Relaxed structures from a DFT study of interstitial F at the coincidence interface of Si-terminated CoSi2(111) with bcc Ta(110)

They can include metastable forms and reference structures, such as a clean host or a free molecule. Learned potentials proposed many of the starting structures, and made any amorphous part.

A periodic cell (Co40FSi80Ta64), relaxed in r2SCAN with the first 46 atoms held:
185
Lattice="-7.5171 6.51 0 -11.2757 -6.51 0 -0.9638 0.3663 21.6601" pbc="T T T"
Co -14.222 -3.535 0.444
Co -8.584 -0.28 0.444
Si -12.315 -4.67 0.644
Si -6.677 -1.415 0.644
Si -8.768 -4.629 0.677
Si -3.13 -1.374 0.677
Si -12.531 1.862 0.696
Si -6.893 5.117 0.696
Si -10.67 -1.389 0.8
Si -14.338 -1.29 0.833
Si -5.032 1.866 0.8
Si -8.7 1.965 0.833
Ta -9.664 -2.753 18.799
Ta -4.026 0.502 18.799
Ta -12.078 1.443 18.819
Ta -6.44 4.698 18.819
Ta -12.563 -4.245 18.931
Ta -6.924 -0.99 18.931
Ta -17.401 0.978 18.903
Ta -14.606 2.638 18.903
Ta -11.763 4.233 18.903
Ta -8.968 5.893 18.903
Ta -15.198 -3.142 18.991
Ta -12.2 -1.425 18.959
Ta -14.822 -0.315 18.952
Ta -9.559 0.113 18.991
Ta -6.562 1.83 18.959
Ta -9.183 2.94 18.952
Si -11.538 -5.493 20.914
Si -13.61 -2.161 20.919
Si -5.9 -2.238 20.914
Si -7.972 1.094 20.919
Si -15.421 1.192 20.938
Si -9.783 4.447 20.938
Si -9.727 -1.806 21.067
Si -11.273 0.977 21.098
Si -4.089 1.449 21.067
Si -5.635 4.232 21.098
Co -11.519 -3.186 21.329
Co -5.881 0.069 21.329
Co -7.893 -3.146 21.434
Co -13.409 0.112 21.387
Co -2.255 0.109 21.434
Co -7.771 3.367 21.387
Co -17.198 -0.037 21.517
Co -11.56 3.218 21.517
Si -10.679 -3.498 2.179
Si -6.956 -3.51 2.168
Si -16.341 -0.271 2.218
Si -5.038 -0.256 2.175
Si -1.321 -0.254 2.165
Si -12.582 -0.241 2.231
Si -10.693 2.973 2.221
Si -6.947 3.011 2.231
Si -14.605 -3.459 2.564
Si -8.957 -0.199 2.569
Co -8.842 -4.591 2.944
Co -12.628 -4.527 2.853
Co -6.984 -1.281 2.868
Co -3.198 -1.349 2.937
Co -12.613 1.918 2.955
Co -6.985 5.176 2.956
Co -10.79 -1.364 3.064
Co -14.48 -1.282 3.101
Co -5.16 1.873 3.055
Co -8.832 1.967 3.124
Si -10.749 -5.669 3.689
Si -5.101 -2.425 3.702
Si -3.196 0.808 3.737
Si -8.842 -2.438 3.761
Si -14.484 0.875 3.805
Si -8.844 4.122 3.822
Si -5.146 4.116 3.828
Si -12.628 -2.404 3.865
Si -6.99 0.837 3.905
Si -10.777 0.869 3.864
Si -12.628 -4.58 5.199
Si -6.989 -1.356 5.215
Si -3.19 -1.388 5.241
Si -8.848 -4.604 5.254
Si -12.641 1.886 5.284
Si -5.128 1.911 5.329
Si -7.011 5.133 5.285
Si -14.52 -1.331 5.381
Si -10.78 -1.311 5.351
Si -8.871 1.91 5.412
Co -10.791 -5.714 5.967
Co -5.135 -2.474 5.986
Co -8.833 -2.379 6.046
Co -3.165 0.841 6.008
Co -14.508 0.85 6.125
Co -5.137 4.051 6.115
Co -12.645 -2.449 6.183
Co -10.78 0.843 6.183
Co -8.875 4.082 6.159
Co -6.981 0.764 6.253
Si -5.001 -0.309 6.519
Si -10.683 -3.546 6.573
Si -16.431 -0.247 6.753
Si -14.548 -3.534 6.886
Si -7.032 -3.505 6.88
Si -1.383 -0.267 6.871
Si -12.669 -0.246 6.944
Si -8.941 -0.25 6.945
Si -10.798 3.03 6.907
Si -7.021 2.997 6.932
Si -10.907 -5.73 8.266
Si -5.259 -2.45 8.27
Si -8.937 -2.353 8.327
Si -3.275 0.848 8.271
Si -12.858 -2.374 8.415
Si -14.593 0.892 8.399
Si -5.196 4.035 8.374
Si -8.953 4.147 8.426
Si -10.87 0.882 8.461
Si -7.297 0.927 8.471
Co -5.382 -0.194 8.632
Co -10.945 -3.493 8.733
Co -16.523 -0.224 8.99
Co -14.616 -3.574 9.339
Co -7.14 -3.426 9.331
Co -10.918 3.17 9.291
Co -12.712 -0.276 9.353
Co -1.513 -0.277 9.414
Co -9.053 -0.172 9.446
Co -7.043 3.003 9.356
Si -9.209 -4.453 9.643
Si -10.848 -1.556 9.706
Si -14.714 -1.347 9.715
Si -3.686 -1.097 9.683
Si -5.186 1.682 9.684
Si -12.556 -4.512 9.823
Si -6.943 -1.19 9.833
Si -6.962 5.205 9.819
Si -12.7 1.912 9.874
Si -9.052 2.124 9.854
F -15.122 0.642 11.052
Ta -11.014 -3.419 11.764
Ta -13.623 -2.318 11.815
Ta -5.345 -0.161 11.785
Ta -18.883 0.262 11.813
Ta -7.96 0.983 11.838
Ta -2.707 1.363 11.8
Ta -13.208 3.548 11.804
Ta -7.799 3.837 11.847
Ta -8.31 -1.761 11.863
Ta -16.261 -0.967 11.926
Ta -10.654 2.203 11.898
Ta -5.228 2.729 11.913
Ta -10.341 5.013 11.95
Ta -10.831 -0.579 11.969
Ta -13.344 0.583 12.069
Ta -16.043 2.075 12.13
Ta -12.513 -4.279 14.191
Ta -15.068 -3.061 14.229
Ta -9.684 -2.634 14.246
Ta -12.274 -1.441 14.242
Ta -6.835 -0.99 14.221
Ta -4.033 0.61 14.205
Ta -17.46 1 14.243
Ta -6.619 1.825 14.225
Ta -9.197 3.042 14.237
Ta -11.789 4.27 14.22
Ta -6.389 4.657 14.224
Ta -8.964 5.907 14.216
Ta -14.854 -0.218 14.324
Ta -9.402 0.204 14.265
Ta -11.983 1.419 14.309
Ta -14.556 2.679 14.289
Ta -11.121 -3.493 16.533
Ta -5.465 -0.217 16.527
Ta -18.845 0.185 16.541
Ta -2.626 1.404 16.539
Ta -7.805 3.83 16.548
Ta -10.374 5.074 16.536
Ta -13.681 -2.274 16.596
Ta -8.249 -1.838 16.563
Ta -16.259 -1.035 16.572
Ta -10.851 -0.652 16.571
Ta -13.443 0.575 16.577
Ta -8.03 1.001 16.593
Ta -16.028 1.823 16.559
Ta -10.598 2.223 16.573
Ta -5.215 2.623 16.561
Ta -13.185 3.459 16.56

A periodic cell (Co40FSi80Ta64), relaxed in r2SCAN with the first 46 atoms held:
185
Lattice="-7.5171 6.51 0 -11.2757 -6.51 0 -0.9638 0.3663 21.6601" pbc="T T T"
Co -14.222 -3.535 0.444
Co -8.584 -0.28 0.444
Si -12.315 -4.67 0.644
Si -6.677 -1.415 0.644
Si -8.768 -4.629 0.677
Si -3.13 -1.374 0.677
Si -12.531 1.862 0.696
Si -6.893 5.117 0.696
Si -10.67 -1.389 0.8
Si -14.338 -1.29 0.833
Si -5.032 1.866 0.8
Si -8.7 1.965 0.833
Ta -9.664 -2.753 18.799
Ta -4.026 0.502 18.799
Ta -12.078 1.443 18.819
Ta -6.44 4.698 18.819
Ta -12.563 -4.245 18.931
Ta -6.924 -0.99 18.931
Ta -17.401 0.978 18.903
Ta -14.606 2.638 18.903
Ta -11.763 4.233 18.903
Ta -8.968 5.893 18.903
Ta -15.198 -3.142 18.991
Ta -12.2 -1.425 18.959
Ta -14.822 -0.315 18.952
Ta -9.559 0.113 18.991
Ta -6.562 1.83 18.959
Ta -9.183 2.94 18.952
Si -11.538 -5.493 20.914
Si -13.61 -2.161 20.919
Si -5.9 -2.238 20.914
Si -7.972 1.094 20.919
Si -15.421 1.192 20.938
Si -9.783 4.447 20.938
Si -9.727 -1.806 21.067
Si -11.273 0.977 21.098
Si -4.089 1.449 21.067
Si -5.635 4.232 21.098
Co -11.519 -3.186 21.329
Co -5.881 0.069 21.329
Co -7.893 -3.146 21.434
Co -13.409 0.112 21.387
Co -2.255 0.109 21.434
Co -7.771 3.367 21.387
Co -17.198 -0.037 21.517
Co -11.56 3.218 21.517
Si -10.669 -3.484 2.179
Si -6.947 -3.489 2.168
Si -16.322 -0.254 2.223
Si -12.572 -0.224 2.229
Si -5.028 -0.229 2.183
Si -1.305 -0.235 2.169
Si -10.682 3.002 2.221
Si -6.93 3.033 2.227
Si -14.577 -3.423 2.57
Si -8.943 -0.172 2.569
Co -8.83 -4.57 2.94
Co -12.608 -4.51 2.866
Co -6.973 -1.257 2.863
Co -3.186 -1.316 2.944
Co -12.602 1.944 2.953
Co -6.962 5.198 2.958
Co -14.456 -1.255 3.117
Co -10.779 -1.344 3.067
Co -5.133 1.915 3.063
Co -8.815 2.002 3.108
Si -10.725 -5.651 3.711
Si -5.088 -2.394 3.702
Si -8.822 -2.413 3.754
Si -3.179 0.844 3.755
Si -14.47 0.906 3.804
Si -10.757 0.902 3.838
Si -8.824 4.156 3.819
Si -12.608 -2.38 3.898
Si -6.965 0.876 3.878
Si -5.12 4.156 3.855
Si -8.817 -4.572 5.248
Si -12.588 -4.55 5.214
Si -6.96 -1.296 5.209
Si -3.162 -1.322 5.252
Si -12.614 1.935 5.28
Si -5.095 1.994 5.344
Si -6.975 5.193 5.287
Si -14.478 -1.283 5.401
Si -10.743 -1.269 5.351
Si -8.827 1.981 5.388
Co -10.744 -5.672 6
Co -5.109 -2.419 5.989
Co -8.793 -2.343 6.035
Co -3.141 0.92 6.037
Co -14.488 0.895 6.121
Co -10.723 0.906 6.132
Co -8.835 4.147 6.15
Co -12.597 -2.423 6.245
Co -6.945 0.841 6.209
Co -5.099 4.151 6.165
Si -4.98 -0.244 6.527
Si -10.629 -3.505 6.573
Si -14.535 -3.454 6.93
Si -6.996 -3.458 6.866
Si -16.394 -0.166 6.883
Si -12.615 -0.177 6.887
Si -8.88 -0.192 6.898
Si -1.35 -0.201 6.881
Si -10.755 3.091 6.872
Si -6.975 3.069 6.938
Si -10.866 -5.625 8.283
Si -5.221 -2.412 8.273
Si -8.894 -2.301 8.297
Si -3.254 0.948 8.305
Si -14.56 0.972 8.383
Si -10.774 0.969 8.396
Si -7.208 0.992 8.428
Si -8.899 4.211 8.41
Si -5.148 4.211 8.432
Si -12.912 -2.248 8.475
Co -11.007 -3.365 8.712
Co -5.317 -0.177 8.655
Co -12.645 -0.101 9.21
Co -16.475 -0.016 9.251
Co -6.978 3.076 9.349
Co -10.831 3.229 9.252
Co -14.662 -3.416 9.435
Co -7.136 -3.433 9.37
Co -1.472 -0.189 9.385
Co -8.947 -0.129 9.38
Si -10.783 -1.386 9.585
Si -9.283 -4.277 9.691
Si -3.6 -1.05 9.666
Si -5.169 1.701 9.711
Si -6.899 -1.164 9.825
Si -12.624 2.007 9.813
Si -8.984 2.153 9.836
Si -6.985 5.262 9.816
Si -12.569 -4.441 9.857
Si -14.587 -1.069 9.883
Ta -10.982 -3.477 11.806
Ta -8.288 -1.932 11.784
Ta -5.335 -0.236 11.795
Ta -18.881 0.246 11.821
Ta -7.934 0.936 11.811
Ta -2.749 1.247 11.78
Ta -13.248 3.463 11.821
Ta -14.094 -2.583 11.94
Ta -16.369 -1.024 11.851
Ta -10.57 -0.441 11.882
Ta -13.438 0.564 11.867
Ta -15.956 1.736 11.936
Ta -10.645 2.258 11.863
Ta -7.855 3.83 11.853
F -12.31 -1.592 12
Ta -5.338 2.635 11.976
Ta -10.351 4.986 11.961
Ta -12.525 -4.334 14.208
Ta -9.675 -2.691 14.202
Ta -6.852 -1.068 14.202
Ta -9.402 0.175 14.249
Ta -4.066 0.54 14.235
Ta -17.446 0.982 14.21
Ta -12.035 1.358 14.219
Ta -14.6 2.599 14.224
Ta -11.819 4.208 14.231
Ta -8.978 5.869 14.246
Ta -15.143 -3.126 14.337
Ta -12.263 -1.482 14.291
Ta -14.874 -0.262 14.256
Ta -6.669 1.768 14.266
Ta -9.223 3.015 14.255
Ta -6.44 4.641 14.257
Ta -11.116 -3.493 16.526
Ta -8.268 -1.873 16.542
Ta -5.482 -0.263 16.539
Ta -18.84 0.176 16.539
Ta -13.446 0.537 16.547
Ta -16.023 1.792 16.535
Ta -13.211 3.415 16.541
Ta -13.681 -2.284 16.614
Ta -16.258 -1.047 16.578
Ta -10.856 -0.656 16.576
Ta -8.045 0.97 16.596
Ta -2.624 1.379 16.56
Ta -10.623 2.199 16.561
Ta -5.24 2.592 16.582
Ta -7.826 3.812 16.56
Ta -10.393 5.044 16.552

A periodic cell (Co40FSi80Ta64), relaxed in r2SCAN with the first 46 atoms held:
185
Lattice="-7.5171 6.51 0 -11.2757 -6.51 0 -0.9638 0.3663 21.6601" pbc="T T T"
Co -14.222 -3.535 0.444
Co -8.584 -0.28 0.444
Si -12.315 -4.67 0.644
Si -6.677 -1.415 0.644
Si -8.768 -4.629 0.677
Si -3.13 -1.374 0.677
Si -12.531 1.862 0.696
Si -6.893 5.117 0.696
Si -10.67 -1.389 0.8
Si -14.338 -1.29 0.833
Si -5.032 1.866 0.8
Si -8.7 1.965 0.833
Ta -9.664 -2.753 18.799
Ta -4.026 0.502 18.799
Ta -12.078 1.443 18.819
Ta -6.44 4.698 18.819
Ta -12.563 -4.245 18.931
Ta -6.924 -0.99 18.931
Ta -17.401 0.978 18.903
Ta -14.606 2.638 18.903
Ta -11.763 4.233 18.903
Ta -8.968 5.893 18.903
Ta -15.198 -3.142 18.991
Ta -12.2 -1.425 18.959
Ta -14.822 -0.315 18.952
Ta -9.559 0.113 18.991
Ta -6.562 1.83 18.959
Ta -9.183 2.94 18.952
Si -11.538 -5.493 20.914
Si -13.61 -2.161 20.919
Si -5.9 -2.238 20.914
Si -7.972 1.094 20.919
Si -15.421 1.192 20.938
Si -9.783 4.447 20.938
Si -9.727 -1.806 21.067
Si -11.273 0.977 21.098
Si -4.089 1.449 21.067
Si -5.635 4.232 21.098
Co -11.519 -3.186 21.329
Co -5.881 0.069 21.329
Co -7.893 -3.146 21.434
Co -13.409 0.112 21.387
Co -2.255 0.109 21.434
Co -7.771 3.367 21.387
Co -17.198 -0.037 21.517
Co -11.56 3.218 21.517
Si -10.699 -3.481 2.177
Si -6.972 -3.489 2.166
Si -16.353 -0.257 2.219
Si -12.599 -0.222 2.227
Si -5.048 -0.23 2.181
Si -1.329 -0.24 2.166
Si -10.705 3 2.221
Si -6.952 3.031 2.23
Si -14.616 -3.428 2.565
Si -8.974 -0.169 2.564
Co -8.864 -4.571 2.931
Co -12.643 -4.514 2.853
Co -7 -1.252 2.856
Co -3.209 -1.319 2.945
Co -12.632 1.941 2.951
Co -6.994 5.192 2.964
Co -14.494 -1.259 3.111
Co -10.811 -1.341 3.057
Co -5.166 1.909 3.069
Co -8.842 2 3.115
Si -10.762 -5.655 3.705
Si -8.854 -2.413 3.732
Si -5.118 -2.395 3.693
Si -3.214 0.839 3.757
Si -14.509 0.904 3.791
Si -10.79 0.903 3.838
Si -8.859 4.149 3.832
Si -12.647 -2.387 3.873
Si -7.002 0.873 3.895
Si -5.158 4.15 3.864
Si -12.643 -4.566 5.197
Si -8.886 -4.571 5.231
Si -7.01 -1.305 5.206
Si -10.807 -1.272 5.333
Si -3.209 -1.33 5.252
Si -12.676 1.929 5.277
Si -7.037 5.178 5.296
Si -14.552 -1.291 5.389
Si -8.878 1.969 5.399
Si -5.154 1.983 5.352
Co -10.807 -5.683 5.996
Co -5.154 -2.426 5.974
Co -8.865 -2.335 6.003
Co -3.196 0.916 6.044
Co -14.574 0.897 6.103
Co -10.783 0.894 6.133
Co -12.665 -2.447 6.203
Co -6.996 0.822 6.243
Co -8.9 4.131 6.173
Co -5.167 4.135 6.179
Si -10.69 -3.505 6.545
Si -5.03 -0.262 6.524
Si -7.071 -3.439 6.836
Si -12.687 -0.197 6.805
Si -14.603 -3.461 6.929
Si -16.472 -0.184 6.887
Si -8.954 -0.199 6.912
Si -1.415 -0.216 6.896
Si -10.823 3.071 6.895
Si -7.044 3.053 6.958
Si -5.296 -2.373 8.247
Si -10.944 -5.648 8.285
Si -9.024 -2.285 8.272
Si -3.315 0.958 8.32
Si -12.987 -2.285 8.435
Si -10.881 0.929 8.406
Si -14.73 0.999 8.357
Si -9.009 4.19 8.446
Si -7.312 0.975 8.461
Si -5.236 4.19 8.457
Co -11.062 -3.402 8.68
Co -5.378 -0.138 8.65
Co -12.829 -0.132 9.046
Co -7.246 -3.348 9.288
Co -16.589 -0.032 9.286
Co -10.961 3.199 9.282
Co -9.047 -0.181 9.396
Co -1.551 -0.181 9.387
Co -7.087 3.049 9.364
Co -14.726 -3.385 9.473
Si -9.313 -4.286 9.652
Si -10.943 -1.463 9.675
Si -3.68 -1.072 9.673
Si -5.235 1.735 9.715
Si -12.871 2.025 9.675
Si -12.634 -4.413 9.84
Si -6.955 -1.13 9.826
Si -14.664 -1.046 9.841
Si -7.074 5.219 9.831
Si -9.092 2.128 9.891
F -11.388 0.69 11.057
Ta -10.961 -3.498 11.766
Ta -13.59 -2.357 11.823
Ta -8.205 -1.989 11.829
Ta -16.263 -1.07 11.847
Ta -5.33 -0.201 11.787
Ta -18.845 0.23 11.811
Ta -7.923 0.891 11.819
Ta -2.696 1.359 11.833
Ta -13.175 3.461 11.782
Ta -13.356 0.517 11.918
Ta -15.93 1.684 11.892
Ta -7.819 3.792 11.895
Ta -10.317 5.051 11.943
Ta -5.232 2.67 11.983
Ta -10.614 -0.821 12.142
Ta -10.554 2.264 12.072
Ta -12.47 -4.327 14.196
Ta -15.041 -3.093 14.246
Ta -9.623 -2.724 14.231
Ta -6.806 -1.076 14.209
Ta -14.829 -0.262 14.225
Ta -4.024 0.576 14.222
Ta -17.41 0.951 14.199
Ta -6.607 1.777 14.242
Ta -14.563 2.588 14.209
Ta -11.77 4.226 14.221
Ta -6.367 4.634 14.23
Ta -8.94 5.894 14.233
Ta -12.253 -1.502 14.26
Ta -9.354 0.17 14.306
Ta -11.997 1.358 14.316
Ta -9.161 3.036 14.314
Ta -11.099 -3.513 16.532
Ta -5.456 -0.251 16.527
Ta -18.82 0.171 16.534
Ta -2.61 1.387 16.547
Ta -16.011 1.799 16.524
Ta -13.183 3.419 16.542
Ta -10.372 5.061 16.549
Ta -13.668 -2.289 16.596
Ta -8.239 -1.873 16.554
Ta -16.235 -1.053 16.556
Ta -10.84 -0.668 16.587
Ta -13.445 0.543 16.555
Ta -8.015 0.971 16.614
Ta -10.592 2.205 16.592
Ta -5.206 2.602 16.565
Ta -7.791 3.817 16.561

A periodic cell (Co40FSi80Ta64), relaxed in r2SCAN with the first 46 atoms held:
185
Lattice="-7.5171 6.51 0 -11.2757 -6.51 0 -0.9638 0.3663 21.6601" pbc="T T T"
Co -14.222 -3.535 0.444
Co -8.584 -0.28 0.444
Si -12.315 -4.67 0.644
Si -6.677 -1.415 0.644
Si -8.768 -4.629 0.677
Si -3.13 -1.374 0.677
Si -12.531 1.862 0.696
Si -6.893 5.117 0.696
Si -10.67 -1.389 0.8
Si -14.338 -1.29 0.833
Si -5.032 1.866 0.8
Si -8.7 1.965 0.833
Ta -9.664 -2.753 18.799
Ta -4.026 0.502 18.799
Ta -12.078 1.443 18.819
Ta -6.44 4.698 18.819
Ta -12.563 -4.245 18.931
Ta -6.924 -0.99 18.931
Ta -17.401 0.978 18.903
Ta -14.606 2.638 18.903
Ta -11.763 4.233 18.903
Ta -8.968 5.893 18.903
Ta -15.198 -3.142 18.991
Ta -12.2 -1.425 18.959
Ta -14.822 -0.315 18.952
Ta -9.559 0.113 18.991
Ta -6.562 1.83 18.959
Ta -9.183 2.94 18.952
Si -11.538 -5.493 20.914
Si -13.61 -2.161 20.919
Si -5.9 -2.238 20.914
Si -7.972 1.094 20.919
Si -15.421 1.192 20.938
Si -9.783 4.447 20.938
Si -9.727 -1.806 21.067
Si -11.273 0.977 21.098
Si -4.089 1.449 21.067
Si -5.635 4.232 21.098
Co -11.519 -3.186 21.329
Co -5.881 0.069 21.329
Co -7.893 -3.146 21.434
Co -13.409 0.112 21.387
Co -2.255 0.109 21.434
Co -7.771 3.367 21.387
Co -17.198 -0.037 21.517
Co -11.56 3.218 21.517
Si -10.671 -3.487 2.185
Si -6.949 -3.497 2.173
Si -16.337 -0.25 2.218
Si -12.573 -0.229 2.232
Si -5.03 -0.24 2.179
Si -1.306 -0.241 2.167
Si -10.679 2.991 2.222
Si -6.933 3.028 2.229
Si -14.585 -3.438 2.566
Si -8.934 -0.175 2.571
Co -12.612 -4.522 2.857
Co -6.973 -1.268 2.873
Co -3.184 -1.328 2.938
Co -8.835 -4.574 2.953
Co -12.6 1.935 2.95
Co -6.967 5.197 2.962
Co -14.477 -1.255 3.089
Co -10.766 -1.345 3.059
Co -5.144 1.894 3.06
Co -8.812 1.993 3.12
Si -10.734 -5.649 3.721
Si -5.084 -2.406 3.693
Si -3.179 0.831 3.748
Si -12.614 -2.386 3.832
Si -8.83 -2.421 3.774
Si -14.474 0.9 3.806
Si -8.825 4.147 3.822
Si -5.127 4.14 3.835
Si -10.757 0.89 3.852
Si -6.971 0.858 3.906
Si -12.595 -4.54 5.213
Si -6.969 -1.331 5.224
Si -3.154 -1.339 5.243
Si -8.843 -4.568 5.284
Si -10.754 -1.291 5.35
Si -12.605 1.916 5.276
Si -5.105 1.957 5.339
Si -6.981 5.184 5.292
Si -14.514 -1.281 5.367
Si -8.832 1.952 5.405
Co -10.763 -5.67 6.019
Co -5.093 -2.436 5.968
Co -3.143 0.894 6.024
Co -12.65 -2.39 6.112
Co -8.821 -2.357 6.07
Co -14.472 0.887 6.117
Co -5.111 4.105 6.13
Co -10.734 0.881 6.16
Co -8.836 4.127 6.152
Co -6.955 0.8 6.255
Si -4.977 -0.274 6.52
Si -10.718 -3.482 6.674
Si -16.389 -0.203 6.811
Si -14.509 -3.466 6.899
Si -6.978 -3.465 6.857
Si -12.616 -0.224 6.911
Si -8.906 -0.226 6.938
Si -1.356 -0.219 6.889
Si -6.979 3.041 6.933
Si -10.752 3.07 6.89
Si -5.187 -2.389 8.24
Si -10.835 -5.739 8.319
Si -8.869 -2.341 8.341
Si -3.239 0.924 8.287
Si -12.715 -2.388 8.366
Si -14.479 0.903 8.377
Si -10.776 0.92 8.418
Si -5.124 4.115 8.397
Si -8.888 4.189 8.411
Si -7.261 0.964 8.471
Co -5.35 -0.132 8.636
Co -10.81 -3.567 8.872
Co -16.393 -0.174 9.097
Co -7.003 -3.425 9.317
Co -12.568 -0.246 9.324
Co -6.993 3.057 9.332
Co -10.834 3.229 9.279
Co -14.561 -3.451 9.376
Co -1.504 -0.233 9.398
Co -9.016 -0.166 9.453
Si -8.964 -4.476 9.554
Si -3.665 -1.042 9.68
Si -5.126 1.751 9.682
Si -10.767 -1.607 9.754
Si -14.572 -1.173 9.797
Si -6.895 -1.174 9.819
Si -12.589 1.941 9.815
Si -8.986 2.139 9.846
Si -12.533 -4.458 9.886
Si -6.92 5.249 9.861
Ta -13.611 -2.343 11.837
Ta -8.306 -1.837 11.81
Ta -5.37 -0.15 11.786
Ta -2.816 1.381 11.78
Ta -13.157 3.512 11.772
Ta -10.996 -3.438 11.852
Ta -16.23 -1.024 11.869
Ta -13.377 0.501 11.859
Ta -7.989 0.919 11.861
Ta -15.657 1.968 11.919
Ta -10.633 2.141 11.87
Ta -5.241 2.737 11.939
Ta -7.837 3.735 11.851
Ta -8.02 6.491 11.895
Ta -10.858 -0.609 11.988
F -17.516 0.99 11.966
Ta -10.417 4.939 11.954
Ta -12.54 -4.313 14.215
Ta -15.084 -3.064 14.241
Ta -9.668 -2.678 14.223
Ta -12.273 -1.485 14.241
Ta -6.843 -1.026 14.208
Ta -14.849 -0.243 14.229
Ta -4.077 0.591 14.226
Ta -6.64 1.802 14.247
Ta -14.561 2.641 14.246
Ta -11.822 4.217 14.239
Ta -6.41 4.639 14.241
Ta -9.424 0.161 14.279
Ta -17.437 0.991 14.278
Ta -12.014 1.361 14.253
Ta -9.232 2.98 14.27
Ta -9.029 5.848 14.299
Ta -11.109 -3.513 16.534
Ta -5.482 -0.232 16.535
Ta -13.452 0.552 16.549
Ta -13.192 3.43 16.546
Ta -13.683 -2.282 16.59
Ta -8.26 -1.862 16.554
Ta -16.26 -1.03 16.558
Ta -10.866 -0.664 16.576
Ta -18.842 0.177 16.556
Ta -8.045 0.976 16.605
Ta -2.635 1.399 16.555
Ta -16.018 1.804 16.556
Ta -10.615 2.192 16.572
Ta -5.228 2.619 16.567
Ta -7.817 3.812 16.567
Ta -10.395 5.048 16.553
